Relaxed crystal structures

Mn3AlAs3 (Cmcm), relaxed in r2SCAN+rVV10:
{"group": "Cmcm", "cell": {"a": 8.129, "b": 13.717, "c": 4.405}, "sites": [["Mn", "4c", 0, 0.1117, 0.25], ["Mn", "8g", 0.198, 0.9379, 0.25], ["Al", "4c", 0, 0.3287, 0.25], ["As", "4c", 0, 0.8019, 0.25], ["As", "8g", 0.1976, 0.6053, 0.25]]}

Mn3AlAs3 (P63mc), relaxed in r2SCAN+rVV10:
{"group": "P6_3mc", "cell": {"a": 4.021, "c": 19.922}, "sites": [["As", "2b", "1/3", "2/3", 0], ["Mn", "2a", 0, 0, 0.0916], ["As", "2b", "1/3", "2/3", 0.6576], ["Mn", "2b", "1/3", "2/3", 0.2048], ["Mn", "2b", "1/3", "2/3", 0.7879], ["As", "2b", "1/3", "2/3", 0.3297], ["Al", "2b", "1/3", "2/3", 0.452]]}

Mn3AlAs3 (C2221), relaxed in r2SCAN+rVV10:
{"group": "C222_1", "cell": {"a": 5.838, "b": 17.458, "c": 5.79}, "sites": [["Mn", "4b", 0, 0.0794, 0.25], ["Mn", "4b", 0, 0.2467, 0.25], ["Mn", "4b", 0, 0.7484, 0.25], ["Al", "4b", 0, 0.4267, 0.25], ["As", "4a", 0.2533, 0, 0], ["As", "8c", 0.2448, 0.335, 0.0106]]}

Mn3As2 (C2/m), relaxed in r2SCAN+rVV10:
{"group": "C2/m", "cell": {"a": 13.771, "b": 3.814, "c": 9.94, "beta": 135.39}, "sites": [["Mn", "2a", 0, 0, 0], ["Mn", "2d", 0, 0.5, 0.5], ["Mn", "4i", 0.8848, 0, 0.1813], ["Mn", "4i", 0.2278, 0, 0.3849], ["As", "4i", 0.5595, 0, 0.2615], ["As", "4i", 0.2589, 0, 0.1742]]}

Mn3As2 (C2/m), relaxed in r2SCAN+rVV10:
{"group": "C2/m", "cell": {"a": 13.296, "b": 3.658, "c": 9.173, "beta": 132.48}, "sites": [["Mn", "2a", 0, 0, 0], ["Mn", "2d", 0, 0.5, 0.5], ["Mn", "4i", 0.3088, 0, 0.6786], ["Mn", "4i", 0.3835, 0, 0.0888], ["As", "4i", 0.0589, 0, 0.3456], ["As", "4i", 0.2451, 0, 0.1822]]}

Mn3AlAs3 (Cm), relaxed in r2SCAN+rVV10:
{"group": "Cm", "cell": {"a": 13.424, "b": 3.792, "c": 15.814, "beta": 100.72}, "sites": [["Mn", "2a", 0.642, 0, 0.947], ["Mn", "2a", 0.0018, 0, 0.9956], ["Mn", "2a", 0.3582, 0, 0.0337], ["Mn", "2a", 0.5822, 0, 0.1342], ["Mn", "2a", 0.3187, 0, 0.2124], ["Mn", "2a", 0.0647, 0, 0.2933], ["Mn", "2a", 0.2793, 0, 0.3872], ["Mn", "2a", 0.632, 0, 0.4427], ["Mn", "2a", 0.9804, 0, 0.4581], ["As", "2a", 0.1803, 0, 0.0701], ["As", "2a", 0.9397, 0, 0.1486], ["As", "2a", 0.7025, 0, 0.2781], ["As", "2a", 0.4547, 0, 0.3501], ["As", "2a", 0.8135, 0, 0.5072], ["As", "2a", 0.5697, 0, 0.5967], ["As", "2a", 0.3163, 0, 0.722], ["As", "2a", 0.0775, 0, 0.8394], ["As", "2a", 0.8219, 0, 0.9302], ["Al", "2a", 0.3868, 0, 0.5941], ["Al", "2a", 0.1296, 0, 0.6952], ["Al", "2a", 0.8932, 0, 0.8016]]}

Mn3AlAs3 (Cm), relaxed in r2SCAN+rVV10:
{"group": "Cm", "cell": {"a": 13.278, "b": 3.809, "c": 56.678, "beta": 93.08}, "sites": [["Mn", "2a", 0.6503, 0, 0.9853], ["Mn", "2a", 0.0009, 0, 0.9979], ["Mn", "2a", 0.3495, 0, 0.007], ["Mn", "2a", 0.5602, 0, 0.0366], ["Mn", "2a", 0.2859, 0, 0.0571], ["Mn", "2a", 0.013, 0, 0.0787], ["Mn", "2a", 0.223, 0, 0.108], ["Mn", "2a", 0.5688, 0, 0.1174], ["Mn", "2a", 0.9148, 0, 0.1266], ["Mn", "2a", 0.1256, 0, 0.1564], ["Mn", "2a", 0.8515, 0, 0.1771], ["Mn", "2a", 0.5781, 0, 0.1979], ["Mn", "2a", 0.7886, 0, 0.2277], ["Mn", "2a", 0.1344, 0, 0.2369], ["Mn", "2a", 0.4803, 0, 0.246], ["Mn", "2a", 0.6908, 0, 0.2759], ["Mn", "2a", 0.417, 0, 0.2966], ["Mn", "2a", 0.1433, 0, 0.3174], ["Mn", "2a", 0.3537, 0, 0.3473], ["Mn", "2a", 0.6997, 0, 0.3564], ["Mn", "2a", 0.0454, 0, 0.3655], ["Mn", "2a", 0.2558, 0, 0.3954], ["Mn", "2a", 0.9827, 0, 0.4162], ["Mn", "2a", 0.7081, 0, 0.4368], ["Mn", "2a", 0.9183, 0, 0.4666], ["Mn", "2a", 0.2647, 0, 0.4757], ["Mn", "2a", 0.6116, 0, 0.4855], ["Mn", "2a", 0.8206, 0, 0.5145], ["Mn", "2a", 0.5478, 0, 0.5358], ["Mn", "2a", 0.2798, 0, 0.5575], ["Mn", "2a", 0.4801, 0, 0.5842], ["Mn", "2a", 0.8261, 0, 0.5986], ["Mn", "2a", 0.1716, 0, 0.6027], ["As", "2a", 0.1685, 0, 0.019], ["As", "2a", 0.9125, 0, 0.0394], ["As", "2a", 0.6585, 0, 0.0765], ["As", "2a", 0.4011, 0, 0.0954], ["As", "2a", 0.7366, 0, 0.1393], ["As", "2a", 0.4793, 0, 0.158], ["As", "2a", 0.2242, 0, 0.1963], ["As", "2a", 0.9664, 0, 0.2148], ["As", "2a", 0.3023, 0, 0.259], ["As", "2a", 0.0446, 0, 0.2775], ["As", "2a", 0.7894, 0, 0.3158], ["As", "2a", 0.5317, 0, 0.3343], ["As", "2a", 0.8676, 0, 0.3785], ["As", "2a", 0.6097, 0, 0.397], ["As", "2a", 0.3547, 0, 0.4352], ["As", "2a", 0.0969, 0, 0.4541], ["As", "2a", 0.4322, 0, 0.4978], ["As", "2a", 0.177, 0, 0.5172], ["As", "2a", 0.9209, 0, 0.5541], ["As", "2a", 0.6614, 0, 0.5733], ["As", "2a", 0.9973, 0, 0.6178], ["As", "2a", 0.7408, 0, 0.6409], ["As", "2a", 0.4684, 0, 0.6777], ["As", "2a", 0.2084, 0, 0.7055], ["As", "2a", 0.9432, 0, 0.7381], ["As", "2a", 0.6808, 0, 0.768], ["As", "2a", 0.4168, 0, 0.7991], ["As", "2a", 0.1537, 0, 0.8302], ["As", "2a", 0.8902, 0, 0.86], ["As", "2a", 0.6264, 0, 0.8926], ["As", "2a", 0.3628, 0, 0.9205], ["As", "2a", 0.1014, 0, 0.9563], ["As", "2a", 0.832, 0, 0.9784], ["Al", "2a", 0.5567, 0, 0.6417], ["Al", "2a", 0.2874, 0, 0.6669], ["Al", "2a", 0.0246, 0, 0.7009], ["Al", "2a", 0.7609, 0, 0.7299], ["Al", "2a", 0.4976, 0, 0.7617], ["Al", "2a", 0.2339, 0, 0.7921], ["Al", "2a", 0.971, 0, 0.8226], ["Al", "2a", 0.7068, 0, 0.8544], ["Al", "2a", 0.4445, 0, 0.8835], ["Al", "2a", 0.1783, 0, 0.9171], ["Al", "2a", 0.9235, 0, 0.9429]]}

Mn3AlAs3 (I-4m2), relaxed in r2SCAN+rVV10:
{"group": "I-4m2", "cell": {"a": 3.862, "c": 52.486}, "sites": [["Mn", "2a", 0, 0, 0], ["Mn", "4e", 0, 0, 0.0931], ["Mn", "4e", 0, 0, 0.4497], ["Mn", "4f", 0, 0.5, 0.1351], ["Mn", "4f", 0, 0.5, 0.6333], ["Al", "2c", 0, 0.5, 0.25], ["Al", "4f", 0, 0.5, 0.6944], ["As", "2b", 0, 0, 0.5], ["As", "4e", 0, 0, 0.0469], ["As", "4e", 0, 0, 0.1654], ["As", "4e", 0, 0, 0.2779], ["As", "4e", 0, 0, 0.3974]]}

Mn3AlAs3 (Pnma), relaxed in r2SCAN+rVV10:
{"group": "Pnma", "cell": {"a": 10.733, "b": 3.79, "c": 12.576}, "sites": [["Mn", "4c", 0.2584, 0.25, 0.2921], ["Mn", "4c", 0.5627, 0.25, 0.4015], ["Mn", "4c", 0.3254, 0.25, 0.9988], ["Al", "4c", 0.5543, 0.25, 0.7982], ["As", "4c", 0.6115, 0.25, 0.6066], ["As", "4c", 0.7689, 0.25, 0.8674], ["As", "4c", 0.0486, 0.25, 0.3811]]}

Mn3AlAs3 (Cm), relaxed in r2SCAN+rVV10:
{"group": "Cm", "cell": {"a": 13.613, "b": 4.09, "c": 5.934, "beta": 115.37}, "sites": [["As", "2a", 0, 0, 0], ["As", "2a", 0.3376, 0, 0.3594], ["As", "2a", 0.672, 0, 0.679], ["Mn", "2a", 0.5043, 0, 0.2637], ["Mn", "2a", 0.5087, 0, 0.7586], ["Mn", "2a", 0.1773, 0, 0.9328], ["Al", "2a", 0.8301, 0, 0.5912]]}

Mn3AlAs3 (Cm), relaxed in r2SCAN+rVV10:
{"group": "Cm", "cell": {"a": 13.405, "b": 3.819, "c": 15.474, "beta": 99.5}, "sites": [["Al", "2a", 0.638, 0, 0.939], ["Mn", "2a", 0.0105, 0, 0.9936], ["Mn", "2a", 0.366, 0, 0.0446], ["Mn", "2a", 0.584, 0, 0.1345], ["Mn", "2a", 0.3197, 0, 0.2173], ["Mn", "2a", 0.0666, 0, 0.2956], ["Mn", "2a", 0.2829, 0, 0.3954], ["Mn", "2a", 0.6343, 0, 0.4393], ["Mn", "2a", 0.9884, 0, 0.4733], ["As", "2a", 0.1865, 0, 0.0777], ["As", "2a", 0.9431, 0, 0.154], ["As", "2a", 0.7015, 0, 0.2831], ["As", "2a", 0.4596, 0, 0.3536], ["As", "2a", 0.8112, 0, 0.5063], ["As", "2a", 0.5802, 0, 0.5942], ["As", "2a", 0.3233, 0, 0.7194], ["As", "2a", 0.0752, 0, 0.8366], ["As", "2a", 0.8239, 0, 0.9397], ["Mn", "2a", 0.3954, 0, 0.5848], ["Al", "2a", 0.1405, 0, 0.6915], ["Al", "2a", 0.8885, 0, 0.8021]]}

Mn3AlAs3 (Cm), relaxed in r2SCAN:
{"group": "Cm", "cell": {"a": 13.67, "b": 4.106, "c": 5.964, "beta": 115.33}, "sites": [["As", "2a", 0, 0, 0], ["As", "2a", 0.338, 0, 0.3627], ["As", "2a", 0.6722, 0, 0.6805], ["Mn", "2a", 0.5045, 0, 0.2654], ["Mn", "2a", 0.5091, 0, 0.7601], ["Mn", "2a", 0.178, 0, 0.9346], ["Al", "2a", 0.8304, 0, 0.5934]]}

Mn3AlAs3 (P42/mnm), relaxed in r2SCAN+rVV10:
{"group": "P4_2/mnm", "cell": {"a": 5.772, "c": 17.545}, "sites": [["Mn", "4e", 0, 0, 0.4196], ["Mn", "8h", 0, 0.5, 0.0863], ["Al", "4e", 0, 0, 0.2456], ["As", "4f", 0.2427, 0.2427, 0], ["As", "8j", 0.2433, 0.2433, 0.3296]]}

Mn3AlAs3 (C2221), relaxed in r2SCAN+rVV10:
{"group": "C222_1", "cell": {"a": 5.8, "b": 86.402, "c": 5.847}, "sites": [["Mn", "4b", 0, 0.08, 0.25], ["Mn", "4b", 0, 0.1138, 0.25], ["Mn", "4b", 0, 0.8863, 0.25], ["Mn", "4b", 0, 0.6143, 0.25], ["Mn", "4b", 0, 0.3847, 0.25], ["Mn", "4b", 0, 0.1483, 0.25], ["Mn", "4b", 0, 0.852, 0.25], ["Mn", "4b", 0, 0.1828, 0.25], ["Mn", "4b", 0, 0.8172, 0.25], ["Mn", "4b", 0, 0.6814, 0.25], ["Mn", "4b", 0, 0.3186, 0.25], ["Mn", "4b", 0, 0.7161, 0.25], ["Mn", "4b", 0, 0.2839, 0.25], ["Mn", "4b", 0, 0.2493, 0.25], ["Mn", "4b", 0, 0.7507, 0.25], ["Al", "4b", 0, 0.0158, 0.25], ["Al", "4b", 0, 0.4839, 0.25], ["Al", "4b", 0, 0.9522, 0.25], ["Al", "4b", 0, 0.5478, 0.25], ["Al", "4b", 0, 0.4216, 0.25], ["As", "4a", 0.2512, 0, 0], ["As", "8c", 0.2484, 0.0318, 0.4984], ["As", "8c", 0.2499, 0.0637, -0.0008], ["As", "8c", 0.2607, 0.0971, 0.5071], ["As", "8c", 0.2464, 0.1312, 0.0031], ["As", "8c", 0.2446, 0.1652, 0.5008], ["As", "8c", 0.2553, 0.199, 0.0002], ["As", "8c", 0.2552, 0.2331, 0.5]]}

Mn3AlAs3 (C2221), relaxed in r2SCAN+rVV10:
{"group": "C222_1", "cell": {"a": 17.884, "b": 5.765, "c": 11.37}, "sites": [["Mn", "4a", 0.1696, 0, 0], ["Mn", "4a", 0.3373, 0, 0], ["Mn", "8c", 0.1626, 0.0042, 0.2525], ["Mn", "8c", 0.1682, 0.5035, 0.2396], ["Al", "4a", 0.9964, 0, 0], ["Al", "4b", 0, 0.4927, 0.25], ["As", "8c", 0.0799, 0.245, 0.1225], ["As", "8c", 0.0804, 0.7423, 0.373], ["As", "8c", 0.2527, 0.7569, 0.1257]]}

Mn3AlAs3 (C2221), relaxed in r2SCAN+rVV10:
{"group": "C222_1", "cell": {"a": 5.774, "b": 87.347, "c": 5.768}, "sites": [["Mn", "4b", 0, 0.9834, 0.25], ["Mn", "4b", 0, 0.5172, 0.25], ["Mn", "4b", 0, 0.4828, 0.25], ["Mn", "4b", 0, 0.9489, 0.25], ["Mn", "4b", 0, 0.551, 0.25], ["Mn", "4b", 0, 0.4489, 0.25], ["Mn", "4b", 0, 0.9149, 0.25], ["Mn", "4b", 0, 0.5851, 0.25], ["Mn", "4b", 0, 0.4149, 0.25], ["Mn", "4b", 0, 0.8808, 0.25], ["Mn", "4b", 0, 0.6192, 0.25], ["Mn", "4b", 0, 0.3809, 0.25], ["Mn", "4b", 0, 0.8465, 0.25], ["Mn", "4b", 0, 0.6535, 0.25], ["Mn", "4b", 0, 0.3476, 0.25], ["Al", "4b", 0, 0.186, 0.25], ["Al", "4b", 0, 0.3132, 0.25], ["Al", "4b", 0, 0.7818, 0.25], ["Al", "4b", 0, 0.7182, 0.25], ["Al", "4b", 0, 0.2499, 0.25], ["As", "4a", 0.2552, 0, 0], ["As", "8c", 0.2466, 0.034, 0.4993], ["As", "8c", 0.2479, 0.0681, 1.0025], ["As", "8c", 0.248, 0.1021, 0.498], ["As", "8c", 0.2459, 0.1361, 1.0041], ["As", "8c", 0.2533, 0.1703, 0.5033], ["As", "8c", 0.2477, 0.2023, 0.0023], ["As", "8c", 0.251, 0.2341, 0.501]]}

Mn3AlAs3 (C2221), relaxed in r2SCAN:
{"group": "C222_1", "cell": {"a": 5.805, "b": 87.715, "c": 5.799}, "sites": [["Mn", "4b", 0, 0.9834, 0.25], ["Mn", "4b", 0, 0.5172, 0.25], ["Mn", "4b", 0, 0.4828, 0.25], ["Mn", "4b", 0, 0.9488, 0.25], ["Mn", "4b", 0, 0.5511, 0.25], ["Mn", "4b", 0, 0.4488, 0.25], ["Mn", "4b", 0, 0.9147, 0.25], ["Mn", "4b", 0, 0.5853, 0.25], ["Mn", "4b", 0, 0.4147, 0.25], ["Mn", "4b", 0, 0.8805, 0.25], ["Mn", "4b", 0, 0.6194, 0.25], ["Mn", "4b", 0, 0.3807, 0.25], ["Mn", "4b", 0, 0.8461, 0.25], ["Mn", "4b", 0, 0.6539, 0.25], ["Mn", "4b", 0, 0.3473, 0.25], ["Al", "4b", 0, 0.1863, 0.25], ["Al", "4b", 0, 0.3129, 0.25], ["Al", "4b", 0, 0.7817, 0.25], ["Al", "4b", 0, 0.7183, 0.25], ["Al", "4b", 0, 0.2499, 0.25], ["As", "4a", 0.2563, 0, 0], ["As", "8c", 0.2487, 0.0341, 0.5016], ["As", "8c", 0.2501, 0.0682, 0.0004], ["As", "8c", 0.2501, 0.1023, 0.5001], ["As", "8c", 0.2481, 0.1364, 0.0019], ["As", "8c", 0.2536, 0.1706, 0.5036], ["As", "8c", 0.2478, 0.2025, 0.0022], ["As", "8c", 0.251, 0.2342, 0.501]]}

Mn3AlAs3 (P3m1), relaxed in r2SCAN+rVV10:
{"group": "P3m1", "cell": {"a": 4.087, "c": 10.177}, "sites": [["As", "1a", 0, 0, 0], ["Al", "1a", 0, 0, 0.2427], ["As", "1b", "1/3", "2/3", 0.3164], ["Mn", "1b", "1/3", "2/3", 0.5612], ["As", "1c", "2/3", "1/3", 0.6654], ["Mn", "1c", "2/3", "1/3", 0.9229], ["Mn", "1a", 0, 0, 0.7598]]}

Mn3AlAs3 (P21/m), relaxed in r2SCAN+rVV10:
{"group": "P2_1/m", "cell": {"a": 6.457, "b": 3.737, "c": 19.419, "beta": 90.72}, "sites": [["Mn", "2e", 0.2361, 0.25, 0.2055], ["Mn", "2e", 0.2504, 0.25, 0.5002], ["Mn", "2e", 0.2492, 0.25, 0.9331], ["Mn", "2e", 0.2444, 0.25, 0.355], ["Mn", "2e", 0.2595, 0.25, 0.7922], ["Mn", "2e", 0.2567, 0.25, 0.645], ["Al", "2e", 0.4629, 0.25, 0.0466], ["Al", "2e", 0.865, 0.25, 0.9794], ["As", "2e", 0.574, 0.25, 0.2826], ["As", "2e", 0.587, 0.25, 0.5727], ["As", "2e", 0.5962, 0.25, 0.8699], ["As", "2e", 0.9099, 0.25, 0.1306], ["As", "2e", 0.914, 0.25, 0.4272], ["As", "2e", 0.9238, 0.25, 0.7172]]}

Mn3AlAs3 (P42/mnm), relaxed in r2SCAN+rVV10:
{"group": "P4_2/mnm", "cell": {"a": 5.667, "c": 18.06}, "sites": [["Mn", "4e", 0, 0, 0.4115], ["Mn", "8h", 0, 0.5, 0.0819], ["Al", "4d", 0, 0.5, 0.25], ["As", "4f", 0.2523, 0.2523, 0], ["As", "8j", 0.2534, 0.2534, 0.3309]]}
